Relaxed surfaces of Cs5HI4 (P4/m)

Miller indices refer to the conventional cell with roughly a = 9.9 Å, c = 4.4 Å. A slab's termination, or an adsorbate's site, needn't be the most stable one. Unless it was free, the lattice is the bulk crystal's, which may come from another functional.

A (201) slab (40 Cs, 8 H and 32 I atoms), relaxed in r2SCAN+rVV10 with the first 30 atoms held:
80
Lattice="13.3308 0 0 0 19.9021 0 0 0 29.6233" pbc="T T F"
Cs 5.132 7.183 12.528
Cs 5.132 17.134 12.528
I 1.498 5.931 12.797
I 1.498 15.882 12.797
Cs 11.092 4.976 13.156
Cs 11.092 14.927 13.156
I 7.356 4.02 13.516
I 7.356 13.971 13.516
Cs 3.722 2.768 13.784
Cs 3.722 12.719 13.784
I 13.282 1.947 14.176
I 13.282 11.898 14.176
Cs 9.444 0.944 14.625
Cs 9.444 10.895 14.625
H 5.903 0 14.812
H 5.903 9.951 14.812
Cs 2.361 9.007 14.998
Cs 2.361 18.958 14.998
I 11.855 8.004 15.448
I 11.855 17.955 15.448
Cs 8.083 7.183 15.839
Cs 8.083 17.134 15.839
I 4.449 5.931 16.107
I 4.449 15.882 16.107
Cs 0.713 4.976 16.467
Cs 0.713 14.927 16.467
I 10.308 4.02 16.827
I 10.308 13.971 16.827
Cs 6.674 2.768 17.095
Cs 6.674 12.719 17.095
Cs 9.614 9.006 8.478
Cs 10.325 19.116 8.505
I 6.053 8.169 8.71
I 6.285 18.207 8.714
I 12.034 6.255 9.24
H 0.019 19.883 9.184
Cs 2.497 7.281 9.428
I 11.991 15.901 9.375
Cs 2.395 17.944 9.413
Cs 8.032 5.005 9.827
Cs 8.126 15.052 9.801
I 4.366 3.995 10.106
I 4.444 13.965 10.12
Cs 0.657 2.715 10.268
Cs 0.812 13.009 10.48
I 10.337 11.881 10.666
I 10.166 2.071 10.841
Cs 6.315 0.874 11.448
Cs 6.288 10.861 11.434
H 2.924 9.635 11.798
Cs 12.705 8.966 11.932
Cs 12.637 18.907 11.858
H 3.233 19.704 12.048
I 8.891 7.992 12.109
I 8.921 17.949 12.169
I 2.914 1.959 17.515
I 2.884 11.904 17.454
H 8.573 10.15 17.576
Cs 12.431 0.985 17.691
H 8.881 0.317 17.825
Cs 12.499 10.947 17.765
Cs 5.49 9.077 18.175
Cs 5.517 18.992 18.189
I 1.639 7.88 18.782
I 1.468 17.972 18.957
Cs 10.993 16.844 19.143
Cs 11.149 7.236 19.355
I 7.439 5.956 19.517
I 7.361 15.888 19.503
Cs 3.773 4.946 19.796
Cs 3.679 14.801 19.822
Cs 9.309 2.67 20.195
Cs 9.41 11.909 20.21
I 13.145 13.952 20.248
I 13.103 3.696 20.384
H 11.787 9.97 20.439
I 5.752 1.782 20.914
I 5.52 11.646 20.909
Cs 2.191 0.945 21.145
Cs 1.48 10.737 21.119

A (211) slab (20 Cs, 4 H and 16 I atoms), relaxed in r2SCAN+rVV10 with the first 15 atoms held:
40
Lattice="10.8947 0 0 -3.6113 12.8324 0 0 0 28.4712" pbc="T T F"
I 0.001 10.708 11.975
I 9.062 1.017 12.55
Cs 2.047 7.509 12.624
Cs 7.103 10.396 13.18
I 3.699 4.056 13.255
I -1.745 7.197 13.83
Cs 5.519 0.582 13.998
Cs 0.03 3.815 14.473
H 3.672 10.231 14.473
Cs 5.437 7.049 14.948
I 1.806 0.434 15.116
I 7.256 3.574 15.691
Cs 0.241 10.067 15.766
Cs 8.909 0.121 16.322
I 1.894 6.614 16.396
Cs -0.024 11.461 8.272
I 1.839 8.342 8.686
Cs 8.776 2.482 8.792
H 7.319 5.165 9.201
I 7.234 11.477 9.189
Cs 4.305 5.556 9.624
I 5.343 1.509 9.855
Cs -2.004 7.672 9.936
I 0.291 4.624 10.631
Cs 3.828 10.691 10.976
Cs 1.834 1.255 11.408
H 5.229 7.831 11.84
Cs 7.302 4.393 12.033
Cs 3.703 3.141 16.908
I 7.289 9.714 16.888
H 5.701 0.213 17.155
Cs 8.976 6.466 17.69
Cs 3.653 9.682 18.069
I 0.049 3.08 18.478
I 5.418 5.766 19.145
Cs -2.014 12.283 19.072
Cs 7.113 2.254 19.269
I 0.146 9.196 19.577
Cs 1.857 5.971 20.157
I 5.381 12.13 20.225

A (121) slab (20 Cs, 4 H and 16 I atoms), relaxed in r2SCAN+rVV10 with the first 20 atoms held:
40
Lattice="10.8947 0 0 3.6113 12.8324 0 0 0 26.0468" pbc="T T F"
Cs 3.571 1.448 11.332
I 7.283 2.572 11.413
Cs 11.075 3.816 11.352
I 7.196 10.29 11.441
H 3.611 5.116 11.453
I 10.835 7.659 11.492
Cs 10.864 11.532 11.453
I 3.638 12.774 11.464
Cs 7.042 6.415 11.554
Cs 3.652 8.784 11.574
Cs 5.376 4.006 14.473
Cs 1.986 6.374 14.493
I 5.39 0.016 14.583
Cs 9.059 1.257 14.594
I 1.833 2.499 14.605
I 9.088 5.13 14.555
H 5.417 7.674 14.594
I 12.64 10.217 14.634
Cs 8.848 8.973 14.695
Cs 5.458 11.341 14.715
I 5.367 0.01 8.14
I 9.067 5.035 8.216
Cs 9.022 1.232 8.31
I 5.415 7.657 8.262
Cs 9.086 8.894 8.286
I 12.697 10.18 8.27
Cs 5.39 11.498 8.328
Cs 5.129 3.852 8.58
Cs 1.889 6.114 8.629
H 2.138 3.007 9.037
H 6.89 9.782 17.009
Cs 7.139 6.676 17.418
Cs 3.899 8.937 17.467
Cs 3.639 1.292 17.719
Cs 10.901 11.557 17.737
I 7.226 2.61 17.777
Cs 10.837 3.895 17.761
I 3.613 5.132 17.785
I 10.856 7.754 17.83
I 3.662 12.779 17.907

A (431) slab (30 Cs, 6 H and 24 I atoms), relaxed in r2SCAN+rVV10 with the first 20 atoms held:
60
Lattice="14.7553 0 0 -2.7114 16.3927 0 0 0 25.8325" pbc="T T F"
Cs 9.941 7.617 11.822
Cs 4.874 4.287 11.927
H 6.711 1.11 12.008
Cs 14.089 1.11 12.008
I 2.731 7.652 12.018
I 7.98 10.96 11.999
I -1.358 14.198 11.956
I 12.068 4.414 12.06
Cs 5.836 14.326 12.09
Cs 0.77 10.995 12.195
Cs 8.608 3.797 13.637
Cs 3.541 0.466 13.743
I 1.398 3.832 13.834
I 6.647 7.14 13.814
I 12.064 10.378 13.772
H 2.666 13.682 13.824
Cs 10.044 13.682 13.824
I 10.735 0.594 13.876
Cs 4.503 10.506 13.906
Cs -0.563 7.175 14.011
I 13.132 2.449 8.28
I 4.064 5.653 8.255
I -0.126 12.26 8.315
Cs -2.172 15.579 8.296
Cs 1.863 8.942 8.358
Cs 7.215 12.25 8.403
I 5.223 15.485 8.35
Cs 10.729 5.691 8.586
Cs 6.275 2.48 8.791
H 9.245 8.508 9.052
Cs 11.364 11.15 10.036
I 2.85 1.536 10.095
Cs 0.761 4.788 10.108
I -1.31 8.016 10.07
Cs 6.348 8.003 10.097
I 9.411 14.664 10.121
I 4.095 11.35 10.15
Cs 10.019 1.607 10.298
H 8.187 4.468 10.351
Cs 2.136 14.637 10.402
Cs 7.241 0.155 15.431
H 1.19 10.324 15.481
Cs -0.642 13.185 15.534
I 14.722 0.128 15.711
I 5.283 3.443 15.682
Cs 3.029 6.789 15.736
Cs 8.617 10.004 15.725
I 6.528 13.257 15.738
Cs 12.769 3.642 15.796
I 10.688 6.776 15.763
H 0.132 6.284 16.781
Cs 3.102 12.312 17.042
Cs -1.352 9.101 17.247
Cs 2.163 2.542 17.43
I 9.504 2.532 17.518
Cs 7.515 5.85 17.474
Cs 8.838 15.606 17.537
I 1.443 15.7 17.482
I 5.313 9.139 17.578
I 11.001 12.343 17.553

A (312) slab (30 Cs, 6 H and 24 I atoms), relaxed in r2SCAN+rVV10 with the first 20 atoms held:
60
Lattice="14.7553 0 0 2.6664 16.4202 0 0 0 25.7001" pbc="T T F"
Cs 16.652 15.2 11.815
I 1.354 2.159 11.914
Cs 3.541 5.363 11.932
I 5.313 8.784 11.927
Cs 7.378 12.061 11.944
H 14.755 12.061 11.944
Cs 8.548 2.339 11.955
I 10.735 5.543 11.973
I 9.442 15.338 11.96
Cs 12.859 8.922 12.072
Cs 7.275 5.901 13.628
I 9.398 9.279 13.727
Cs 11.586 12.483 13.745
I 13.358 15.904 13.74
H 5.378 2.761 13.756
Cs 12.755 2.761 13.756
I 14.82 6.039 13.773
Cs 1.837 9.459 13.768
I 4.024 12.664 13.786
Cs 6.148 16.042 13.885
I 7.899 0.952 8.23
I 2.668 4.065 8.203
I 6.502 10.74 8.186
Cs 8.585 14.038 8.23
Cs 0.485 0.837 8.319
I 11.934 7.577 8.273
Cs 9.552 4.396 8.521
Cs 4.845 7.187 8.497
Cs 14.264 11.18 8.806
H 15.862 13.895 9.105
I 12.055 1.872 9.988
Cs 14.195 5.131 10.03
I 1.526 8.325 10.071
Cs 8.777 8.374 10.11
I 10.818 11.655 10.082
Cs 3.317 11.79 10.089
Cs 12.984 14.911 10.069
I 5.475 14.958 10.062
Cs 4.908 1.923 10.379
H 6.791 5.07 10.371
H 13.342 9.753 15.329
Cs 15.225 12.899 15.321
Cs 2.06 3.033 15.611
I 9.315 3.167 15.618
Cs 11.356 6.449 15.59
I 3.851 6.497 15.629
Cs 9.816 16.332 15.631
I 17.325 16.285 15.638
Cs 5.938 9.691 15.67
I 8.078 12.951 15.712
H 4.271 0.927 16.595
Cs 5.869 3.642 16.894
Cs 15.288 7.636 17.203
Cs 10.581 10.427 17.179
I 8.199 7.245 17.427
Cs 4.893 13.985 17.381
Cs 11.548 0.784 17.47
I 13.631 4.082 17.514
I 2.71 10.757 17.497
I 12.234 13.87 17.47

A (210) slab (30 Cs, 6 H and 24 I atoms), relaxed in r2SCAN+rVV10 with the first 22 atoms held:
60
Lattice="8.8706 0 0 0 22.2512 0 0 0 29.7307" pbc="T T F"
Cs 2.218 7.348 12.64
Cs 6.653 7.348 12.64
H 0 4.45 13.034
H 4.435 4.45 13.034
Cs 2.218 1.553 13.427
Cs 6.653 1.553 13.427
I 0 20.525 13.945
I 4.435 20.525 13.945
Cs 2.218 17.407 14.586
Cs 6.653 17.407 14.586
I 0 14.262 14.76
I 4.435 14.262 14.76
Cs 2.218 11.126 15.259
Cs 6.653 11.126 15.259
I 0 7.99 15.758
I 4.435 7.99 15.758
Cs 2.218 4.844 15.932
Cs 6.653 4.844 15.932
I 0 1.726 16.573
I 4.435 1.726 16.573
Cs 2.218 20.699 17.09
Cs 6.653 20.699 17.09
Cs 2.218 15.026 8.295
Cs 6.653 10.404 9.128
H 0.282 12.852 9.149
H 4.154 12.852 9.149
Cs 2.218 10.362 9.168
I 4.446 7.115 9.458
I 8.86 7.115 9.458
I 4.442 0.975 10.298
I 8.864 0.975 10.298
Cs 2.218 4.113 10.306
Cs 6.653 4.113 10.316
Cs 6.653 20.076 10.84
Cs 2.218 20.143 10.862
I 0.066 16.969 11.04
I 4.37 16.969 11.04
Cs 6.653 13.856 11.209
Cs 2.218 13.614 11.734
I 4.463 10.54 12.238
I 8.843 10.54 12.238
H 4.538 17.967 17.37
H 8.768 17.967 17.37
Cs 6.653 14.978 17.861
Cs 2.218 14.509 18.073
I 4.488 11.454 18.564
I 8.818 11.454 18.564
Cs 6.653 8.278 18.803
Cs 2.218 8.355 18.865
I 0.008 5.277 19.267
I 4.428 5.277 19.267
Cs 2.218 2.194 19.696
Cs 6.653 2.188 19.692
Cs 2.218 18.254 20.063
Cs 6.653 18.32 20.178
I 0.012 21.381 20.207
I 4.423 21.381 20.207
I 0 15.426 20.985
I 4.435 15.426 20.985
Cs 6.653 12.592 21.496

A (100) slab (20 Cs, 4 H and 16 I atoms), relaxed in r2SCAN+rVV10 with the first 22 atoms held:
40
Lattice="8.8706 0 0 0 9.951 0 0 0 36.2821" pbc="T T F"
I 0 1.947 13.153
I 4.435 1.947 13.153
Cs 2.218 4.976 14.109
Cs 6.653 4.976 14.109
I 0 8.004 15.065
I 4.435 8.004 15.065
Cs 2.218 0.944 16.317
Cs 6.653 0.944 16.317
I 0 4.02 17.138
I 4.435 4.02 17.138
Cs 2.218 7.183 18.141
Cs 6.653 7.183 18.141
H 0 0 19.085
H 4.435 0 19.085
Cs 2.218 2.768 20.029
Cs 6.653 2.768 20.029
I 0 5.931 21.032
I 4.435 5.931 21.032
Cs 2.218 9.007 21.853
Cs 6.653 9.007 21.853
I 0 1.947 23.105
I 4.435 1.947 23.105
Cs 2.218 8.197 8.511
H 0.257 0.264 9.676
H 4.178 0.264 9.676
Cs 6.653 2.63 10.134
Cs 2.218 2.636 10.174
I 0.042 5.847 10.787
I 4.393 5.847 10.787
Cs 6.653 8.882 11.589
Cs 2.218 8.999 12.156
Cs 6.653 4.955 24.073
Cs 2.218 5.037 24.31
I 4.486 8 25.137
I 8.82 8 25.137
Cs 6.653 1.049 26.026
Cs 2.218 0.95 26.085
I 0.013 3.776 27.189
I 4.423 3.776 27.189
Cs 6.653 6.538 27.954

A (310) slab (20 Cs, 4 H and 16 I atoms), relaxed in r2SCAN+rVV10 with the first 20 atoms held:
40
Lattice="4.4353 0 0 0 31.4679 0 0 0 26.2655" pbc="T T F"
Cs 2.218 22.007 11.337
I 0 0.028 11.509
Cs 2.218 9.663 11.539
I 0 18.83 11.531
I 0 6.344 11.588
H 0 12.587 11.559
Cs 2.218 15.511 11.579
I 0 25.146 11.61
Cs 2.218 28.321 11.559
Cs 2.218 3.167 11.782
Cs 2.218 12.567 14.484
Cs 2.218 0.223 14.686
H 0 3.147 14.706
Cs 2.218 6.071 14.726
I 0 9.39 14.678
Cs 2.218 18.881 14.706
I 0 22.056 14.655
I 0 28.372 14.734
I 0 15.706 14.757
Cs 2.218 25.195 14.929
I 0 28.17 8.307
I 0 3.144 8.446
Cs 2.218 6.305 8.433
I 0 9.525 8.38
I 0 15.811 8.391
Cs 2.218 31.411 8.352
Cs 2.218 19.134 8.469
Cs 2.218 24.867 8.506
Cs 2.218 12.653 8.792
H 0 22.006 8.813
Cs 2.218 3.081 17.474
H 0 25.196 17.453
Cs 2.218 9.428 17.833
I 0 12.59 17.819
Cs 2.218 22.335 17.76
Cs 2.218 28.068 17.797
I 0 6.209 17.885
Cs 2.218 15.79 17.914
I 0 31.391 17.874
I 0 19.032 17.959

A (100) slab (20 Cs, 4 H and 16 I atoms), relaxed in r2SCAN+rVV10 with the first 22 atoms held:
40
Lattice="8.8706 0 0 0 9.951 0 0 0 36.2821" pbc="T T F"
Cs 2.218 4.976 13.166
Cs 6.653 4.976 13.166
I 0 8.004 14.121
I 4.435 8.004 14.121
Cs 2.218 0.944 15.373
Cs 6.653 0.944 15.373
I 0 4.02 16.194
I 4.435 4.02 16.194
Cs 2.218 7.183 17.197
Cs 6.653 7.183 17.197
H 0 0 18.141
H 4.435 0 18.141
Cs 2.218 2.768 19.085
Cs 6.653 2.768 19.085
I 0 5.931 20.088
I 4.435 5.931 20.088
Cs 2.218 9.007 20.909
Cs 6.653 9.007 20.909
I 0 1.947 22.161
I 4.435 1.947 22.161
Cs 2.218 4.976 23.117
Cs 6.653 4.976 23.117
H 0 0.71 9.019
Cs 2.052 2.923 9.299
Cs 6.819 2.923 9.299
I 4.435 5.926 10.038
I 0 5.877 10.082
Cs 2.049 8.911 10.93
Cs 6.821 8.911 10.93
I 4.435 1.839 12.029
I 0 1.976 12.399
I 4.435 7.975 23.883
I 0 8.112 24.253
Cs 2.386 1.04 25.352
Cs 6.485 1.04 25.352
I 0 4.025 26.244
I 4.435 4.074 26.2
Cs 2.383 7.028 26.983
Cs 6.487 7.028 26.983
H 4.435 9.241 27.263

A (211) slab (40 Cs, 8 H and 32 I atoms), relaxed in r2SCAN+rVV10 with the first 28 atoms held:
80
Lattice="13.3308 0 0 5.9027 20.9747 0 0 0 28.946" pbc="T T F"
I 1.475 1.489 12.55
I 4.426 11.976 12.55
Cs 9.625 6.483 12.624
Cs 12.577 16.97 12.624
Cs 11.034 0.834 13.18
Cs 13.986 11.321 13.18
I 5.854 5.828 13.255
I 8.805 16.315 13.255
I 10.352 10.218 13.83
I 13.303 20.705 13.83
Cs 2.016 5.018 13.998
Cs 4.968 15.505 13.998
H 11.805 4.181 14.473
Cs 6.616 9.425 14.473
H 14.757 14.668 14.473
Cs 9.567 19.912 14.473
Cs 8.264 3.344 14.948
Cs 11.215 13.831 14.948
I 2.879 8.631 15.116
I 5.831 19.118 15.116
I 4.426 2.534 15.691
I 7.378 13.021 15.691
Cs 12.577 7.528 15.766
Cs 15.528 18.015 15.766
Cs 0.655 1.879 16.322
Cs 3.606 12.366 16.322
I 8.805 6.873 16.396
I 11.756 17.36 16.396
Cs 16.95 17.741 8.214
I 13.414 17.039 8.749
Cs 2.196 1.228 8.794
I 10.397 6.318 8.754
Cs 5.815 11.825 8.795
I 11.922 0.327 9.194
H 8.931 12.438 9.186
I 14.971 11.099 9.304
Cs 10.171 15.135 9.6
Cs 7.032 5.259 9.653
Cs 11.028 10.016 9.694
I 3.18 4.633 9.765
I 5.984 15.421 9.863
Cs 14.067 20.738 10.158
I 10.321 19.749 10.499
Cs 12.605 4.118 10.679
I 7.289 8.976 10.664
Cs 15.148 14.415 11.021
Cs 3.497 8.326 11.201
Cs 6.668 18.831 11.424
H 8.359 2.877 11.493
H 12.057 13.971 11.942
I 13.242 7.58 12.021
Cs 8.167 12.674 11.992
I 16.262 18.083 11.953
Cs 5.255 2.311 12.072
I 10.338 0.814 16.868
Cs 5.057 6.105 16.914
Cs 7.958 16.551 16.911
I 13.245 11.326 17.034
H 14.751 5.213 17.086
H 4.356 15.352 17.175
Cs 9.542 10.458 17.528
Cs 6.719 0.063 17.681
Cs 14.478 14.905 17.876
Cs 11.164 4.394 18.23
I 5.868 9.874 18.329
I 8.832 19.992 18.457
I 7.309 3.527 18.908
Cs 15.587 8.367 18.974
Cs 18.294 19.716 19.143
Cs 6.017 13.547 19.274
Cs 3.299 3.616 19.358
I 9.95 14.09 19.367
I 14.759 18.282 19.594
H 4.365 6.394 19.77
I 11.511 8.025 19.779
Cs 11.169 17.591 20.128
I 13.338 2.119 20.185
Cs 7.298 6.966 20.211
I 15.978 12.37 20.296
Cs 12.445 11.508 20.71

A (210) slab (30 Cs, 6 H and 24 I atoms), relaxed in r2SCAN+rVV10 with the first 22 atoms held:
60
Lattice="8.8706 0 0 0 22.2512 0 0 0 29.7307" pbc="T T F"
H 0 13.351 12.64
H 4.435 13.351 12.64
Cs 2.218 10.453 13.034
Cs 6.653 10.453 13.034
I 0 7.175 13.551
I 4.435 7.175 13.551
Cs 2.218 4.057 14.193
Cs 6.653 4.057 14.193
I 0 0.911 14.366
I 4.435 0.911 14.366
Cs 2.218 20.026 14.865
Cs 6.653 20.026 14.865
I 0 16.89 15.365
I 4.435 16.89 15.365
Cs 2.218 13.744 15.538
Cs 6.653 13.744 15.538
I 0 10.626 16.18
I 4.435 10.626 16.18
Cs 2.218 7.348 16.697
Cs 6.653 7.348 16.697
H 0 4.45 17.09
H 4.435 4.45 17.09
Cs 2.023 19.026 8.718
Cs 6.848 19.026 8.718
H 0 21.288 8.813
I 0 15.869 9.053
I 4.435 15.985 9.077
I 0 9.858 9.919
I 4.435 9.853 9.914
Cs 2.239 12.951 9.94
Cs 6.632 12.951 9.94
Cs 2.235 6.723 10.421
Cs 6.635 6.723 10.421
I 4.435 3.593 10.848
I 0 3.724 10.934
Cs 2.039 0.547 11.037
Cs 6.832 0.547 11.037
I 4.435 19.707 11.55
I 0 19.395 11.869
Cs 2.223 16.242 12.259
Cs 6.647 16.242 12.259
Cs 2.212 1.559 17.472
Cs 6.659 1.559 17.472
I 4.435 20.658 17.862
I 0 20.345 18.181
Cs 2.397 17.254 18.693
Cs 6.474 17.254 18.693
I 4.435 14.077 18.797
I 0 14.208 18.883
Cs 2.2 11.078 19.31
Cs 6.67 11.078 19.31
Cs 2.196 4.85 19.79
Cs 6.674 4.85 19.79
I 0 7.948 19.817
I 4.435 7.943 19.812
I 0 1.816 20.654
I 4.435 1.932 20.678
H 4.435 18.765 20.917
Cs 2.412 21.026 21.012
Cs 6.458 21.026 21.012

A (211) slab (20 Cs, 4 H and 16 I atoms), relaxed in r2SCAN+rVV10 with the first 16 atoms held:
40
Lattice="10.8947 0 0 -3.6113 12.8324 0 0 0 28.3903" pbc="T T F"
I -1.745 7.197 11.981
Cs 5.519 0.582 12.15
Cs 0.03 3.815 12.624
H 3.672 10.231 12.624
Cs 5.437 7.049 13.099
I 1.806 0.434 13.267
I 7.256 3.574 13.843
Cs 0.241 10.067 13.917
Cs 8.909 0.121 14.473
I 1.894 6.614 14.548
I 7.344 9.755 15.123
Cs 3.713 3.14 15.291
Cs -1.775 6.373 15.766
H 1.867 12.789 15.766
Cs 3.631 9.607 16.241
I 0.001 2.992 16.409
I 5.545 1.265 8.274
Cs 8.536 7.95 8.397
I -0.082 4.9 8.692
Cs 1.956 1.57 9.248
Cs 3.651 10.894 9.269
H 5.731 8.488 9.64
Cs 7.272 4.07 9.949
I -0.127 10.617 9.962
I 9.237 0.913 10.703
Cs 1.972 7.374 10.74
I 3.717 4.072 11.45
Cs 7.161 10.436 11.512
I 5.433 6.117 16.941
Cs -1.622 12.584 16.878
Cs 7.178 2.814 17.65
I -0.087 9.276 17.687
Cs 1.878 6.118 18.441
I 5.666 12.403 18.428
H 3.419 1.7 18.75
Cs 7.194 8.618 19.142
Cs 1.888 12.126 19.122
I 9.231 5.289 19.698
Cs 0.614 2.238 19.993
I 3.605 8.923 20.117

A (111) slab (30 Cs, 6 H and 24 I atoms), relaxed in r2SCAN+rVV10 with the first 22 atoms held:
60
Lattice="10.8947 0 0 -3.6113 21.4881 0 0 0 27.6363" pbc="T T F"
I 1.806 5.769 11.942
I 0.001 16.513 11.942
Cs 0.03 9.191 12.316
Cs -1.775 19.935 12.316
I 0.06 1.868 12.69
I -1.745 12.613 12.69
Cs 8.909 5.118 13.004
Cs 7.103 15.862 13.004
I 7.256 8.604 13.411
I 5.451 19.348 13.411
Cs 7.243 1.4 13.715
Cs 5.437 12.144 13.715
H 5.478 4.583 14.192
H 3.672 15.327 14.192
Cs 3.713 7.765 14.669
Cs 1.907 18.509 14.669
I 3.699 0.561 14.973
I 1.894 11.305 14.973
Cs 2.047 4.047 15.38
Cs 0.241 14.791 15.38
I 0.001 7.297 15.694
I -1.805 18.041 15.694
I 1.626 15.536 8.075
Cs -0.174 18.77 8.49
Cs 1.43 7.944 8.57
I 1.662 0.76 8.821
I -0.229 11.129 8.808
Cs -1.816 14.508 9.304
Cs 10.084 3.603 9.533
I 8.805 7.079 9.528
I 7.209 17.82 9.578
Cs 7.154 10.677 10.131
Cs 5.491 21.101 10.076
I 3.705 9.551 11.016
Cs 3.778 16.672 10.967
H 7.315 3.228 11.067
I 1.935 20.448 11.106
Cs 2.106 13.107 11.175
H 5.433 13.836 11.17
Cs 5.577 6.019 11.293
Cs 3.865 2.354 11.549
Cs 0.011 0.134 16.153
I 9.114 3.486 16.53
Cs -1.788 10.751 16.535
Cs 5.076 17.318 16.534
I 7.382 14.285 16.666
Cs 7.15 6.855 16.938
I 5.414 10.2 17.23
Cs 5.406 3.127 17.262
H 3.597 5.837 17.327
Cs 3.713 13.609 17.253
I 3.792 20.861 17.257
H 1.675 16.895 17.399
Cs 0.405 20.001 18.166
Cs 1.954 9.269 18.357
I 2.205 1.749 18.855
Cs 0.689 5.22 18.935
I 0.515 12.761 18.909
Cs -0.947 16.023 18.887
I 9.446 8.194 19.622

A (111) slab (30 Cs, 6 H and 24 I atoms), relaxed in r2SCAN+rVV10 with the first 22 atoms held:
60
Lattice="10.8947 0 0 -3.6113 21.4881 0 0 0 27.6363" pbc="T T F"
Cs 0.03 9.191 11.942
Cs -1.775 19.935 11.942
I 0.06 1.868 12.316
I -1.745 12.613 12.316
Cs 8.909 5.118 12.63
Cs 7.103 15.862 12.63
I 7.256 8.604 13.037
I 5.451 19.348 13.037
Cs 7.243 1.4 13.342
Cs 5.437 12.144 13.342
H 5.478 4.583 13.818
H 3.672 15.327 13.818
Cs 3.713 7.765 14.295
Cs 1.907 18.509 14.295
I 3.699 0.561 14.6
I 1.894 11.305 14.6
Cs 2.047 4.047 15.006
Cs 0.241 14.791 15.006
I 0.001 7.297 15.32
I -1.805 18.041 15.32
Cs -1.775 10.718 15.694
Cs -3.581 21.462 15.694
Cs -0.444 18.883 8.112
I -0.337 11.751 8.337
I 1.651 0.72 8.459
Cs -0.506 3.836 9.081
Cs 8.159 14.421 9.101
I 6.961 17.969 9.146
I 8.801 7.112 9.265
Cs 7.253 10.427 9.643
Cs 5.354 21.431 9.756
H 7.397 3.044 10.647
H 5.474 14.057 10.735
I 1.879 20.336 10.66
Cs 5.514 6.093 10.77
I 3.749 9.673 10.831
Cs 3.741 16.731 10.898
Cs 1.993 12.995 10.988
Cs 3.894 2.358 11.18
I -0.061 16.44 11.173
I 1.834 5.659 11.481
I 9.121 3.506 16.155
Cs 7.062 6.807 16.456
I 7.406 14.213 16.464
Cs 5.351 17.658 16.649
Cs 3.604 13.922 16.738
I 3.595 20.98 16.805
Cs 5.442 3.072 16.866
H 1.87 16.596 16.901
H 3.558 6.122 16.99
I 5.465 10.317 16.976
Cs 1.99 9.222 17.88
Cs 0.091 20.227 17.994
I 2.155 2.053 18.371
I 0.383 12.685 18.49
Cs -0.815 16.232 18.535
Cs 0.566 5.329 18.556
I 9.304 8.445 19.177
I 7.681 18.902 19.3
Cs 7.789 11.77 19.524

A (201) slab (60 Cs, 12 H and 48 I atoms), relaxed in r2SCAN+rVV10 with the first 38 atoms held:
120
Lattice="13.3308 0 0 0 19.9021 0 0 0 36.2449" pbc="T T F"
Cs 2.361 9.007 14.998
Cs 2.361 18.958 14.998
I 11.855 8.004 15.448
I 11.855 17.955 15.448
Cs 8.083 7.183 15.839
Cs 8.083 17.134 15.839
I 4.449 5.931 16.107
I 4.449 15.882 16.107
Cs 0.713 4.976 16.467
Cs 0.713 14.927 16.467
I 10.308 4.02 16.827
I 10.308 13.971 16.827
Cs 6.674 2.768 17.095
Cs 6.674 12.719 17.095
I 2.902 1.947 17.486
I 2.902 11.898 17.486
Cs 12.396 0.944 17.936
Cs 12.396 10.895 17.936
H 8.854 0 18.122
H 8.854 9.951 18.122
Cs 5.312 9.007 18.309
Cs 5.312 18.958 18.309
I 1.475 8.004 18.759
I 1.475 17.955 18.759
Cs 11.034 7.183 19.15
Cs 11.034 17.134 19.15
I 7.4 5.931 19.418
I 7.4 15.882 19.418
Cs 3.664 4.976 19.778
Cs 3.664 14.927 19.778
I 13.259 4.02 20.138
I 13.259 13.971 20.138
Cs 9.625 2.768 20.406
Cs 9.625 12.719 20.406
I 5.854 1.947 20.797
I 5.854 11.898 20.797
Cs 2.016 0.944 21.247
Cs 2.016 10.895 21.247
Cs 9.576 9.011 8.481
Cs 10.306 19.126 8.478
I 6.023 8.138 8.698
I 6.283 18.194 8.69
H 0.007 0.016 9.2
I 12.003 6.264 9.228
I 11.982 15.924 9.333
Cs 2.482 7.259 9.447
Cs 2.395 18.023 9.432
Cs 8.134 15.021 9.747
Cs 7.995 5.008 9.81
I 4.335 3.954 10.076
I 4.442 13.929 10.091
Cs 0.577 2.778 10.235
Cs 0.801 13.052 10.439
I 10.355 11.871 10.655
I 10.109 2.067 10.819
Cs 6.33 0.863 11.447
Cs 6.174 10.791 11.456
H 2.946 9.561 11.816
Cs 12.71 8.957 11.933
Cs 12.57 18.926 11.864
I 8.869 8 12.109
I 8.9 17.936 12.143
H 3.395 19.676 12.102
Cs 5.17 17.017 12.438
Cs 5.113 7.083 12.561
I 1.459 5.87 12.797
I 1.508 15.938 12.769
Cs 11.067 4.965 13.105
Cs 11.085 14.936 13.085
I 7.383 13.918 13.448
I 7.319 4.047 13.498
Cs 3.668 2.753 13.746
Cs 3.7 12.836 13.816
I 13.25 1.975 14.121
I 13.285 11.953 14.11
Cs 9.428 10.903 14.609
Cs 9.376 0.939 14.656
H 5.95 9.953 14.787
H 6.193 0.045 15.106
H 11.515 9.906 21.139
H 11.758 -0.002 21.458
Cs 8.332 9.012 21.589
Cs 8.281 18.95 21.636
I 4.458 7.976 22.124
I 4.424 17.9 22.135
Cs 0.677 17.017 22.429
Cs 0.709 7.198 22.499
I 10.389 5.904 22.747
I 10.326 15.936 22.797
Cs 6.641 4.986 23.14
Cs 6.623 14.917 23.16
I 2.919 4.081 23.448
I 2.869 13.915 23.476
Cs 12.595 2.868 23.684
Cs 12.538 12.836 23.807
I 8.84 1.951 24.136
H 0.982 10.177 24.143
I 8.808 11.917 24.101
Cs 4.998 0.994 24.312
H 1.431 0.39 24.429
Cs 5.138 10.927 24.381
Cs 11.378 9.088 24.798
Cs 11.534 19.062 24.789
I 7.599 7.884 25.426
I 7.353 17.982 25.59
Cs 3.576 16.801 25.806
Cs 3.8 7.173 26.01
I 0.042 5.997 26.168
I 13.266 15.924 26.154
Cs 9.713 4.943 26.434
Cs 9.574 14.832 26.498
Cs 1.896 2.692 26.798
Cs 1.983 11.83 26.813
I 5.726 13.929 26.912
I 5.705 3.687 27.017
H 4.37 9.935 27.045
I 11.685 1.813 27.547
I 11.425 11.659 27.555
Cs 8.132 0.94 27.764
Cs 7.402 10.727 27.767
